Relaxed surfaces of MgSbIn4N4Ni14 (P21/m)

Miller indices refer to the conventional cell with roughly a = 7.7 Å, b = 7.6 Å, c = 10.0 Å, beta = 101.1°. A slab's termination, or an adsorbate's site, needn't be the most stable one. Unless it was free, the lattice is the bulk crystal's, which may come from another functional.

A (001) slab with O added as an adsorbate (8 In, 2 Mg, 8 N, 28 Ni, 1 O and 2 Sb atoms), relaxed in RPBE with the first 28 atoms held:
49
Lattice="7.7208 0 0 0 7.8429 0 0 0 22.3641" pbc="T T F"
Sb 1.93 1.964 5.535
In 5.791 1.959 5.622
In 1.93 5.88 5.628
Mg 5.791 5.884 5.862
Ni 0.155 0.119 6.135
Ni 3.705 0.119 6.135
Ni 0.148 3.802 6.135
Ni 3.712 3.802 6.135
Ni 5.791 3.927 7.893
Ni 3.868 5.882 7.878
Ni 7.713 5.882 7.878
Ni 5.791 7.837 7.891
Ni 0.024 1.961 8.01
Ni 3.836 1.961 8.01
N 3.863 3.928 7.971
N 7.718 3.928 7.971
N 3.863 7.837 7.971
N 7.718 7.837 7.971
Ni 1.93 0.003 8.081
Ni 1.93 3.917 8.078
Ni 0 0 9.932
Ni 3.86 0 9.932
In 5.791 1.961 9.913
Ni 0 3.921 9.932
Ni 3.86 3.921 9.932
In 5.791 5.882 9.865
In 1.93 1.961 9.999
In 1.93 5.882 9.952
Ni 5.817 3.903 11.654
Ni 1.938 3.947 11.808
Ni 5.757 7.813 11.833
Ni 1.903 0.045 11.929
N 3.827 0.033 11.902
N 7.701 0.006 11.882
N 3.868 3.936 11.947
Ni 3.844 5.89 11.877
Ni 7.714 5.866 11.901
Ni 7.705 1.961 11.986
N 7.719 3.915 11.977
Ni 3.8 1.994 12.098
Ni 4.502 4.138 13.699
Ni 7.651 7.728 13.724
Ni 7.157 4.018 13.798
Ni 3.821 7.677 13.754
Mg 1.827 2.193 14.118
In 5.707 1.799 14.251
In 1.89 5.906 14.327
Sb 5.792 6.177 14.532
O 1.18 3.93 14.773

A (001) slab with O added as an adsorbate (8 In, 2 Mg, 8 N, 28 Ni, 1 O and 2 Sb atoms), relaxed in RPBE with the first 28 atoms held:
49
Lattice="7.7208 0 0 0 7.8429 0 0 0 22.3641" pbc="T T F"
Sb 1.93 1.964 5.535
In 5.791 1.959 5.622
In 1.93 5.88 5.628
Mg 5.791 5.884 5.862
Ni 0.155 0.119 6.135
Ni 3.705 0.119 6.135
Ni 0.148 3.802 6.135
Ni 3.712 3.802 6.135
Ni 5.791 3.927 7.893
Ni 3.868 5.882 7.878
Ni 7.713 5.882 7.878
Ni 5.791 7.837 7.891
Ni 0.024 1.961 8.01
Ni 3.836 1.961 8.01
N 3.863 3.928 7.971
N 7.718 3.928 7.971
N 3.863 7.837 7.971
N 7.718 7.837 7.971
Ni 1.93 0.003 8.081
Ni 1.93 3.917 8.078
Ni 0 0 9.932
Ni 3.86 0 9.932
In 5.791 1.961 9.913
Ni 0 3.921 9.932
Ni 3.86 3.921 9.932
In 5.791 5.882 9.865
In 1.93 1.961 9.999
In 1.93 5.882 9.952
Ni 1.93 3.946 11.69
Ni 5.791 7.817 11.746
N 0.005 0.005 11.88
Ni 1.93 0.033 11.884
N 3.855 0.005 11.88
N 0 3.908 11.943
N 3.861 3.908 11.943
Ni 3.956 5.851 11.92
Ni 7.625 5.851 11.92
Ni 3.926 1.962 11.969
Ni 7.655 1.962 11.969
Ni 5.791 3.926 12.206
Ni 0.525 3.973 13.745
Ni 3.335 3.973 13.745
Ni 4.055 7.753 13.708
Ni 7.526 7.753 13.708
Sb 5.791 5.816 14.142
In 5.791 1.931 14.243
Mg 1.93 1.611 14.265
In 1.93 6.262 14.366
O 1.93 3.455 14.941

A (001) slab (8 In, 2 Mg, 8 N, 28 Ni and 2 Sb atoms), relaxed in RPBE with the first 28 atoms held:
48
Lattice="7.7208 0 0 0 7.8429 0 0 0 22.3641" pbc="T T F"
Sb 1.93 1.964 5.535
In 5.791 1.959 5.622
In 1.93 5.88 5.628
Mg 5.791 5.884 5.862
Ni 0.155 0.119 6.135
Ni 3.705 0.119 6.135
Ni 0.148 3.802 6.135
Ni 3.712 3.802 6.135
Ni 5.791 3.927 7.893
Ni 3.868 5.882 7.878
Ni 7.713 5.882 7.878
Ni 5.791 7.837 7.891
Ni 0.024 1.961 8.01
Ni 3.836 1.961 8.01
N 3.863 3.928 7.971
N 7.718 3.928 7.971
N 3.863 7.837 7.971
N 7.718 7.837 7.971
Ni 1.93 0.003 8.081
Ni 1.93 3.917 8.078
Ni 0 0 9.932
Ni 3.86 0 9.932
In 5.791 1.961 9.913
Ni 0 3.921 9.932
Ni 3.86 3.921 9.932
In 5.791 5.882 9.865
In 1.93 1.961 9.999
In 1.93 5.882 9.952
Ni 5.791 0.001 11.783
Ni 5.791 3.918 11.776
N 0.001 0.005 11.893
N 3.859 0.005 11.893
N 0.002 3.916 11.893
N 3.859 3.916 11.893
Ni 3.88 5.882 11.854
Ni 7.701 5.882 11.854
Ni 1.93 0.007 11.974
Ni 0.013 1.961 11.995
Ni 3.848 1.96 11.995
Ni 1.93 3.913 11.979
Ni 4.034 4.05 13.728
Ni 7.547 4.05 13.728
Ni 4.021 7.713 13.728
Ni 7.562 7.713 13.728
Mg 1.931 1.959 14.002
In 5.791 1.957 14.234
In 1.931 5.878 14.237
Sb 5.791 5.887 14.383

A (001) slab with CO added as an adsorbate (1 C, 8 In, 2 Mg, 8 N, 28 Ni, 1 O and 2 Sb atoms), relaxed in RPBE with the first 28 atoms held:
50
Lattice="7.7208 0 0 0 7.8429 0 0 0 22.3641" pbc="T T F"
Sb 1.93 1.964 5.535
In 5.791 1.959 5.622
In 1.93 5.88 5.628
Mg 5.791 5.884 5.862
Ni 0.155 0.119 6.135
Ni 3.705 0.119 6.135
Ni 0.148 3.802 6.135
Ni 3.712 3.802 6.135
Ni 5.791 3.927 7.893
Ni 3.868 5.882 7.878
Ni 7.713 5.882 7.878
Ni 5.791 7.837 7.891
Ni 0.024 1.961 8.01
Ni 3.836 1.961 8.01
N 3.863 3.928 7.971
N 7.718 3.928 7.971
N 3.863 7.837 7.971
N 7.718 7.837 7.971
Ni 1.93 0.003 8.081
Ni 1.93 3.917 8.078
Ni 0 0 9.932
Ni 3.86 0 9.932
In 5.791 1.961 9.913
Ni 0 3.921 9.932
Ni 3.86 3.921 9.932
In 5.791 5.882 9.865
In 1.93 1.961 9.999
In 1.93 5.882 9.952
Ni 5.799 7.817 11.768
N 0.017 0.029 11.863
Ni 7.716 1.989 11.905
N 3.831 3.895 11.933
Ni 5.755 3.94 11.904
N 7.705 3.934 11.877
Ni 7.671 5.897 11.852
Ni 1.955 7.833 11.889
N 3.873 7.835 11.883
Ni 3.875 1.948 12.009
Ni 1.91 3.95 11.97
Ni 3.902 5.846 12.019
Ni 7.606 4.051 13.715
Ni 4.043 7.774 13.723
Ni 7.639 7.811 13.695
Ni 3.77 3.855 13.858
Mg 1.869 1.894 13.957
Sb 5.833 5.918 14.147
In 5.894 1.94 14.192
In 1.887 6.026 14.202
C 3.624 3.729 15.606
O 3.534 3.646 16.766
